Relaxed structures from a DFT study of Al(N(CH3)2)2Cl adsorbed on Al-terminated RuAl(100)

They can include metastable forms and reference structures, such as a clean host or a free molecule. Learned potentials proposed many of the starting structures, and made any amorphous part.

A slab (Al49C4ClH12N2Ru36), relaxed in rev-vdW-DF2 with the first 48 atoms held:
104
Lattice="10.7907 0 0 -4.1503 9.9606 0 0 0 25" pbc="T T F"
Al 0 0 6
Al 4.15 0.83 6
Al 8.3 1.66 6
Al 1.66 2.49 6
Al 5.81 3.32 6
Al -0.83 4.15 6
Al 3.32 4.98 6
Al 7.471 5.81 6
Al 0.83 6.64 6
Al 4.98 7.471 6
Al -1.66 8.3 6
Al 2.49 9.131 6
Ru 2.075 0.415 7.496
Ru 6.225 1.245 7.496
Ru -0.415 2.075 7.496
Ru 3.735 2.905 7.496
Ru 7.886 3.735 7.496
Ru 1.245 4.565 7.496
Ru 5.395 5.395 7.496
Ru -1.245 6.225 7.496
Ru 2.905 7.056 7.496
Ru 7.055 7.886 7.496
Ru 0.415 8.716 7.496
Ru 4.565 9.546 7.496
Al 0 0 8.993
Al 4.15 0.83 8.993
Al 8.3 1.66 8.993
Al 1.66 2.49 8.993
Al 5.81 3.32 8.993
Al -0.83 4.15 8.993
Al 3.32 4.98 8.993
Al 7.471 5.81 8.993
Al 0.83 6.64 8.993
Al 4.98 7.471 8.993
Al -1.66 8.3 8.993
Al 2.49 9.131 8.993
Ru 2.075 0.415 10.489
Ru 6.225 1.245 10.489
Ru -0.415 2.075 10.489
Ru 3.735 2.905 10.489
Ru 7.886 3.735 10.489
Ru 1.245 4.565 10.489
Ru 5.395 5.395 10.489
Ru -1.245 6.225 10.489
Ru 2.905 7.056 10.489
Ru 7.055 7.886 10.489
Ru 0.415 8.716 10.489
Ru 4.565 9.546 10.489
Al 2.465 9.126 11.94
Al 0.032 0.007 12.007
Al 4.115 0.823 11.982
Al 8.328 1.674 11.953
Al 1.662 2.453 12.015
Al 5.804 3.32 11.95
Al -0.824 4.147 11.971
Al 3.312 4.976 11.955
Al 7.479 5.826 11.966
Al 0.82 6.631 11.962
Al 5.003 7.469 11.955
Al -1.674 8.331 12.016
Ru 6.244 1.253 13.476
Ru 3.719 2.904 13.512
Ru 7.881 3.74 13.505
Ru 1.251 4.555 13.531
Ru 5.396 5.392 13.486
Ru -1.244 6.229 13.539
Ru 2.906 7.058 13.488
Ru 0.395 8.709 13.511
Ru 4.526 9.537 13.455
Ru -0.383 2.075 13.562
Ru 7.08 7.899 13.565
Ru 2.033 0.404 13.974
Al 8.307 1.668 14.75
Al 4.979 7.461 14.749
Al 4.261 0.852 14.759
Al 5.801 3.324 14.76
Al -0.84 4.148 14.778
Al 3.338 4.997 14.768
Al 7.455 5.809 14.778
Al 0.854 6.632 14.77
Al 2.479 9.126 14.753
Al 6.404 9.914 14.871
Al 1.699 2.643 15.019
Al -1.571 8.169 15.022
Al 1.809 0.361 16.474
H 4.039 2.137 17.145
N 1.907 2.225 17.072
N -1.536 8.639 17.073
H 0.402 9.536 17.142
Cl 6.324 9.899 17.338
H -0.147 2.648 17.423
H 7.519 7.463 17.429
C 3.195 2.594 17.687
H 3.349 3.69 17.659
H 0.358 7.838 17.657
C -0.203 8.792 17.686
C 0.834 2.854 17.869
H 0.989 3.949 17.89
H -1.724 6.697 17.896
C -2.285 7.649 17.873
H 3.235 2.265 18.742
H -0.29 9.11 18.741
H 0.829 2.481 18.909
H -2.431 7.995 18.912

A slab (Al49C4ClH12N2Ru36), relaxed in rev-vdW-DF2 with the first 48 atoms held:
104
Lattice="10.7907 0 0 -4.1503 9.9606 0 0 0 25" pbc="T T F"
Al 0 0 6
Al 4.15 0.83 6
Al 8.3 1.66 6
Al 1.66 2.49 6
Al 5.81 3.32 6
Al -0.83 4.15 6
Al 3.32 4.98 6
Al 7.471 5.81 6
Al 0.83 6.64 6
Al 4.98 7.471 6
Al -1.66 8.3 6
Al 2.49 9.131 6
Ru 2.075 0.415 7.496
Ru 6.225 1.245 7.496
Ru -0.415 2.075 7.496
Ru 3.735 2.905 7.496
Ru 7.886 3.735 7.496
Ru 1.245 4.565 7.496
Ru 5.395 5.395 7.496
Ru -1.245 6.225 7.496
Ru 2.905 7.056 7.496
Ru 7.055 7.886 7.496
Ru 0.415 8.716 7.496
Ru 4.565 9.546 7.496
Al 0 0 8.993
Al 4.15 0.83 8.993
Al 8.3 1.66 8.993
Al 1.66 2.49 8.993
Al 5.81 3.32 8.993
Al -0.83 4.15 8.993
Al 3.32 4.98 8.993
Al 7.471 5.81 8.993
Al 0.83 6.64 8.993
Al 4.98 7.471 8.993
Al -1.66 8.3 8.993
Al 2.49 9.131 8.993
Ru 2.075 0.415 10.489
Ru 6.225 1.245 10.489
Ru -0.415 2.075 10.489
Ru 3.735 2.905 10.489
Ru 7.886 3.735 10.489
Ru 1.245 4.565 10.489
Ru 5.395 5.395 10.489
Ru -1.245 6.225 10.489
Ru 2.905 7.056 10.489
Ru 7.055 7.886 10.489
Ru 0.415 8.716 10.489
Ru 4.565 9.546 10.489
Al 0.008 0.006 11.953
Al 4.154 0.864 12.023
Al 8.273 1.658 11.966
Al 1.697 2.493 11.993
Al 5.78 3.304 12.023
Al -0.826 4.144 11.95
Al 3.332 4.945 11.992
Al 7.464 5.803 11.953
Al 0.837 6.639 11.95
Al 4.978 7.461 11.953
Al -1.655 8.309 11.953
Al 2.482 9.157 11.966
Ru 2.091 0.422 13.52
Ru -0.426 2.071 13.494
Ru 7.9 3.74 13.511
Ru 1.253 4.56 13.502
Ru 5.395 5.378 13.519
Ru -1.235 6.219 13.481
Ru 2.905 7.067 13.494
Ru 7.052 7.887 13.479
Ru 0.416 8.7 13.511
Ru 4.572 9.541 13.503
Ru 6.187 1.27 13.597
Ru 3.767 2.883 14.038
Al 7.487 5.836 14.748
Al -1.677 8.275 14.749
Al 8.298 1.647 14.758
Al 1.537 2.479 14.825
Al -0.824 4.159 14.774
Al 3.283 5.098 14.824
Al 0.824 6.631 14.773
Al 4.992 7.462 14.761
Al 2.502 9.137 14.758
Al -4.138 9.953 14.761
Al 4.133 0.61 15.009
Al 6.005 3.421 15.008
Al 3.991 2.733 16.609
N 3.98 0.801 17.027
N 5.77 3.489 17.026
H 1.846 0.881 17.143
H 4.871 5.426 17.144
H 6.015 0.235 17.296
H 7.076 1.829 17.293
H 6.615 5.385 17.512
H -1.593 9.25 17.515
C 2.696 0.384 17.629
C 5.659 4.834 17.628
C 5.038 0.098 17.776
C 6.827 2.783 17.775
H 7.745 3.399 17.789
H 0.674 8.973 17.791
Cl 2.578 3.674 18.009
H 2.671 0.633 18.704
H 5.423 4.761 18.703
H 5.101 0.45 18.822
H 6.527 2.588 18.82
